Computed properties of V3GeS4O (P-6m2)

The formula and the starting structure were drawn at random, so another structure may well be more stable.

The geometry is from PBE (VASP, 520 eV cutoff) under symmetry constraints. Values from the machine-learned potential CHGNet 0.3.0 follow a separate relaxation.

Computing times, on virtual CPUs of a shared server
Method | k-points | One run
PBE (VASP) | 5×5×9 | 2.7 min on 2 CPUs
CHGNet 0.3.0 | n/a | under 1 s on 1 CPU
One run is the wall time to compute the 9-atom cell from scratch, at fixed geometry with those k-points, plus any analysis of its bands, orbitals and charges, which differs between methods.

The formation energy's elemental references include the S8 molecule. The density of states is a broadened average over interpolated bands, and can be 20% or more from the value at the Fermi level itself. The spins were started parallel, and another order may lie lower.

The crystal is hexagonal (P-6m2). Its primitive cell in extended XYZ format, in Å:
9
Lattice="7.0781 0 0 -3.5391 6.1298 0 0 0 3.5771" pbc="T T T"
O 3.539 2.043 1.789
S 1.523 0.879 0
S 3.539 4.371 0
S 5.555 0.879 0
S 0 4.087 1.789
V -2.09 5.293 1.789
V 2.09 5.293 1.789
V 0 1.674 1.789
Ge 3.539 2.043 0

At 0 K, CHGNet 0.3.0 finds it unstable, with imaginary vibration in a supercell of 18 atoms (down to 77i cm⁻¹).

Property | PBE | CHGNet 0.3.0
Formation energy (eV/atom) | −0.561 | n/a
Spin moment per atom (μB) | 0.73 | n/a
Volume per atom (Å³) | 17.24 | 17.49
Bulk modulus (GPa) | n/a | 84
Density of states at E_F (states/eV per atom) | 0.60 | n/a

It has no band gap in PBE, and the states at the Fermi level are mainly V d.